Relaxed surfaces of Nb (Pm-3n)

Miller indices refer to the conventional cell with roughly a = 5.3 Å. A slab's termination, or an adsorbate's site, needn't be the most stable one. Unless it was free, the lattice is the bulk crystal's, which may come from another functional.

A (211) slab (Nb32), relaxed in r2SCAN:
32
Lattice="7.4812 0 0 0 9.1626 0 0 0 22.3388" pbc="T T F"
Nb 2.338 3.885 7.725
Nb 5.143 8.466 7.725
Nb 7.399 2.918 7.913
Nb 0.083 7.499 7.913
Nb 1.85 0.562 8.078
Nb 5.632 5.144 8.078
Nb 4.537 2.32 8.575
Nb 2.944 6.902 8.575
Nb 6.568 0.766 9.588
Nb 0.913 5.348 9.588
Nb 3.743 0.002 10.03
Nb 3.738 4.583 10.03
Nb 1.782 2.255 10.103
Nb 5.699 6.836 10.103
Nb 6.583 3.766 10.665
Nb 0.898 8.347 10.665
Nb 4.639 2.343 11.674
Nb 2.842 6.924 11.674
Nb 1.959 3.853 12.235
Nb 5.523 8.435 12.235
Nb 0.003 1.525 12.309
Nb 7.479 6.107 12.309
Nb 2.828 0.761 12.751
Nb 4.654 5.342 12.751
Nb 6.685 3.788 13.763
Nb 0.796 8.369 13.763
Nb 5.59 0.965 14.261
Nb 1.891 5.546 14.261
Nb 3.823 3.191 14.426
Nb 3.658 7.772 14.426
Nb 1.402 2.223 14.614
Nb 6.079 6.805 14.614

A (211) slab with F added as an adsorbate (FNb32), relaxed in r2SCAN with the first 16 atoms held:
33
Lattice="7.4812 0 0 0 9.1626 0 0 0 22.3388" pbc="T T F"
Nb 2.338 3.885 6.475
Nb 5.143 8.466 6.475
Nb 7.399 2.918 6.663
Nb 0.083 7.499 6.663
Nb 1.85 0.562 6.828
Nb 5.632 5.144 6.828
Nb 4.537 2.32 7.325
Nb 2.944 6.902 7.325
Nb 6.568 0.766 8.338
Nb 0.913 5.348 8.338
Nb 3.743 0.002 8.78
Nb 3.738 4.583 8.78
Nb 1.782 2.255 8.853
Nb 5.699 6.836 8.853
Nb 6.583 3.766 9.415
Nb 0.898 8.347 9.415
Nb 4.65 2.344 10.438
Nb 2.857 6.925 10.416
Nb 1.96 3.853 10.989
Nb -0.001 6.088 10.999
Nb 5.522 8.428 11.02
Nb 7.472 1.53 11.093
Nb 2.839 0.768 11.494
Nb 4.68 5.353 11.543
Nb 6.716 3.812 12.547
Nb 0.806 8.344 12.459
Nb 1.828 5.563 13.032
Nb 5.474 0.901 13.09
Nb 3.886 3.223 13.171
Nb 3.564 7.709 13.16
Nb 1.461 2.214 13.35
Nb 6.245 6.859 13.412
F 5.099 8.368 14.617

A (211) slab with F added as an adsorbate (FNb32), relaxed in r2SCAN with the first 16 atoms held:
33
Lattice="7.4812 0 0 0 9.1626 0 0 0 22.3388" pbc="T T F"
Nb 2.338 3.885 6.475
Nb 5.143 8.466 6.475
Nb 7.399 2.918 6.663
Nb 0.083 7.499 6.663
Nb 1.85 0.562 6.828
Nb 5.632 5.144 6.828
Nb 4.537 2.32 7.325
Nb 2.944 6.902 7.325
Nb 6.568 0.766 8.338
Nb 0.913 5.348 8.338
Nb 3.743 0.002 8.78
Nb 3.738 4.583 8.78
Nb 1.782 2.255 8.853
Nb 5.699 6.836 8.853
Nb 6.583 3.766 9.415
Nb 0.898 8.347 9.415
Nb 4.631 2.327 10.428
Nb 2.841 6.93 10.427
Nb 1.968 3.853 10.969
Nb 0.012 6.076 11.006
Nb 5.529 8.422 11.018
Nb 7.471 1.523 11.091
Nb 2.812 0.774 11.516
Nb 4.647 5.37 11.53
Nb 6.7 3.786 12.503
Nb 0.849 8.36 12.484
Nb 5.479 0.881 12.985
Nb 1.884 5.558 12.999
Nb 3.807 3.25 13.187
Nb 6.227 6.703 13.308
Nb 1.469 2.311 13.385
Nb 3.63 7.804 13.428
F 3.492 7.977 15.324
